Relaxed point defects in Rb2Fe2SnSi5O16 (P1)

Each is one defect in a periodic cell, named by the atoms that it adds and removes. Nearby atoms may have rearranged, and its site needn't be the most stable one. Unless it was free, the lattice is the bulk crystal's, which may come from another functional.

One O vacancy (Fe8O63Rb8Si20Sn4), relaxed in r2SCAN+U:
103
Lattice="-9.6768 -2.5642 6.8462 -8.4156 -12.8727 13.5499 20.3645 7.5531 0.0144" pbc="T T T"
O 17.516 6.655 1.478
O 12.84 4.785 1.55
O 15.45 5.028 1.931
Si 16.977 5.42 2.348
Sn 11.784 3.432 2.472
O 1.368 -0.597 2.789
O 6.669 1.229 2.757
O -3.31 -1.836 3.939
Si 1.45 -0.489 4.413
Si 6.763 1.206 4.358
O 11.877 3.38 4.378
O 2.939 0.049 4.849
O 0.364 0.657 4.835
O 8.199 0.565 4.857
O -6.686 -1.828 5.024
O 5.567 0.32 5.042
O 6.729 2.685 5.028
O 1.161 -1.88 5.123
Si 4.348 -0.757 5.107
Si -3.517 -0.693 5.093
O 14.621 2.714 5.099
Fe 13.277 3.963 5.461
Rb 9.53 3.175 5.943
Rb -3.021 -4.375 5.956
O 4.413 -1.507 6.527
O -3.507 -1.407 6.528
O -0.073 -3.592 7.119
O -7.966 -3.508 7.091
Rb 7.084 -0.867 7.583
Rb -0.771 -0.832 7.597
Fe 3.591 -1.826 8.201
Fe -4.288 -1.671 8.242
O 3.24 -3.648 8.331
O -4.764 -3.481 8.278
O 2.06 -0.775 8.32
O 9.864 -0.741 8.295
O -1.446 -5.365 8.4
O 11.002 2.261 8.39
Si -0.172 -4.372 8.51
Si -8.09 -4.293 8.478
O -4.38 -6.052 8.794
O -6.771 -5.162 8.843
O 1.159 -5.232 8.861
O 8.127 1.504 8.873
Sn -2.586 -6.697 9.241
Si -5.233 -4.725 9.167
Si 2.689 -4.828 9.273
Sn 9.943 0.899 9.299
O 7.361 -3.235 9.573
O 4.676 -1.225 9.63
O 12.466 -1.199 9.583
O -0.385 -3.242 9.671
O -5.12 -4.427 10.772
O 2.709 -4.397 10.849
O -2.545 -6.752 11.148
Si -7.663 -8.908 11.155
O -10.342 -6.72 11.193
Si 7.427 -3.125 11.191
Si 4.897 -1.293 11.228
Si -0.355 -3.115 11.293
O -6.194 -9.597 11.455
O 6.36 -1.969 11.616
O 8.92 -2.644 11.656
O -8.806 -9.874 11.819
O 1.094 -2.505 11.764
O 0.162 -7.58 11.909
O -7.608 -7.507 11.949
O 7.07 -4.524 11.888
Si 10.354 -3.403 11.906
O 3.747 -2.218 11.944
O -0.614 -4.515 12.005
Si 2.517 -3.276 12.009
Fe -1.135 -6.281 12.268
Fe -8.921 -6.225 12.299
Rb 2.824 -7.039 12.708
Rb -4.828 -7.165 12.812
O 10.439 -4.15 13.324
O 2.596 -4.051 13.415
O 5.694 -6.38 13.655
O -2.042 -6.233 13.888
Rb -7.179 -10.978 14.444
Rb 5.251 -3.45 14.4
Fe -10.788 -11.972 14.961
Fe 1.693 -4.378 15.031
O -12.296 -10.892 15.066
Si 5.667 -7.058 15.118
O 1.298 -6.2 15.094
O -4.411 -10.852 15.325
O -3.396 -7.988 15.268
Si -2.143 -6.984 15.297
O 1.559 -8.787 15.645
O -0.786 -7.803 15.66
O -6.15 -8.761 15.998
Si 0.758 -7.421 15.987
O 5.462 -5.876 16.236
O -9.679 -11.427 16.38
Sn -4.279 -9.286 16.515
O 0.885 -7.092 17.585
Si -14.809 -13.312 17.856
Si -9.516 -11.559 17.98
O -13.323 -12.767 18.29
O -10.68 -12.531 18.595
Fe -2.924 -8.881 18.975
